Relaxed crystal structures

Sc4SeS2 (R-3m), relaxed in r2SCAN:
{"group": "R-3m", "cell": {"a": 3.664, "c": 35.756}, "sites": [["Sc", "6c", 0, 0, 0.1302], ["Sc", "6c", 0, 0, 0.2841], ["Se", "3a", 0, 0, 0], ["S", "6c", 0, 0, 0.4223]]}

Sc6GeS3 (P21/m), relaxed in r2SCAN:
{"group": "P2_1/m", "cell": {"a": 10.771, "b": 3.703, "c": 10.972, "beta": 114.98}, "sites": [["Sc", "2e", 0.0428, 0.25, 0.4069], ["Sc", "2e", 0.2564, 0.25, 0.7676], ["Sc", "2e", 0.4133, 0.25, 0.5754], ["Sc", "2e", 0.4536, 0.25, 0.1286], ["Sc", "2e", 0.7768, 0.25, 0.719], ["Sc", "2e", 0.9078, 0.25, 0.0626], ["Ge", "2e", 0.7779, 0.25, 0.4327], ["S", "2e", 0.0268, 0.25, 0.7686], ["S", "2e", 0.4039, 0.25, 0.3386], ["S", "2e", 0.6576, 0.25, 0.0499]]}

YSc2S4 (Cmcm), relaxed in r2SCAN:
{"group": "Cmcm", "cell": {"a": 3.686, "b": 12.179, "c": 12.655}, "sites": [["Y", "4c", 0, 0.1228, 0.25], ["Sc", "8f", 0, 0.3718, 0.0653], ["S", "4a", 0, 0, 0], ["S", "4c", 0, 0.458, 0.25], ["S", "8f", 0, 0.2727, 0.6178]]}

Sc3PbS (Cmcm), relaxed in r2SCAN:
{"group": "Cmcm", "cell": {"a": 3.788, "b": 11.948, "c": 9.592}, "sites": [["Sc", "4c", 0, 0.0525, 0.25], ["Sc", "8f", 0, 0.3633, 0.0452], ["Pb", "4c", 0, 0.7509, 0.25], ["S", "4a", 0, 0, 0]]}

Sc2SCl2 (R-3m), relaxed in r2SCAN:
{"group": "R-3m", "cell": {"a": 3.672, "c": 27.531}, "sites": [["Sc", "6c", 0, 0, 0.3835], ["S", "3a", 0, 0, 0], ["Cl", "6c", 0, 0, 0.2263]]}

RbSc3S4 (P63/mmc), relaxed in r2SCAN:
{"group": "P6_3/mmc", "cell": {"a": 3.762, "c": 27.139}, "sites": [["Rb", "2c", "1/3", "2/3", 0.25], ["Sc", "2a", 0, 0, 0], ["Sc", "4f", "1/3", "2/3", 0.6098], ["S", "4e", 0, 0, 0.1612], ["S", "4f", "1/3", "2/3", 0.0545]]}

RbScS2 (R-3m), relaxed in r2SCAN:
{"group": "R-3m", "cell": {"a": 3.85, "c": 22.754}, "sites": [["Rb", "3a", 0, 0, 0], ["Sc", "3b", 0, 0, 0.5], ["S", "6c", 0, 0, 0.2278]]}

Sc4CS2 (Cmmm), relaxed in r2SCAN:
{"group": "Cmmm", "cell": {"a": 7.232, "b": 10.105, "c": 3.526}, "sites": [["Sc", "4g", 0.2847, 0, 0], ["Sc", "4j", 0, 0.2755, 0.5], ["C", "2c", 0.5, 0, 0.5], ["S", "4e", 0.25, 0.25, 0]]}

Dy2Sc3S6 (C2/m), relaxed in r2SCAN:
{"group": "C2/m", "cell": {"a": 6.493, "b": 11.223, "c": 6.579, "beta": 109.2}, "sites": [["Dy", "4g", 0, 0.1661, 0], ["Sc", "2c", 0, 0, 0.5], ["Sc", "4h", 0, 0.3367, 0.5], ["S", "4i", 0.2568, 0, 0.2602], ["S", "8j", 0.2456, 0.166, 0.7351]]}

Sc5PS4 (Immm), relaxed in r2SCAN:
{"group": "Immm", "cell": {"a": 3.702, "b": 5.224, "c": 18.516}, "sites": [["Sc", "2a", 0, 0, 0], ["Sc", "4i", 0, 0, 0.2007], ["Sc", "4i", 0, 0, 0.4025], ["P", "2d", 0.5, 0, 0.5], ["S", "4j", 0.5, 0, 0.1011], ["S", "4j", 0.5, 0, 0.2999]]}

Sc4As3S (Cmmm), relaxed in r2SCAN:
{"group": "Cmmm", "cell": {"a": 7.663, "b": 10.818, "c": 3.827}, "sites": [["Sc", "4g", 0.2505, 0, 0], ["Sc", "4j", 0, 0.2499, 0.5], ["As", "2c", 0.5, 0, 0.5], ["As", "4e", 0.25, 0.25, 0], ["S", "2d", 0, 0, 0.5]]}

YScS2 (R-3m), relaxed in r2SCAN:
{"group": "R-3m", "cell": {"a": 3.796, "c": 18.624}, "sites": [["Y", "3a", 0, 0, 0], ["Sc", "3b", 0, 0, 0.5], ["S", "6c", 0, 0, 0.2446]]}
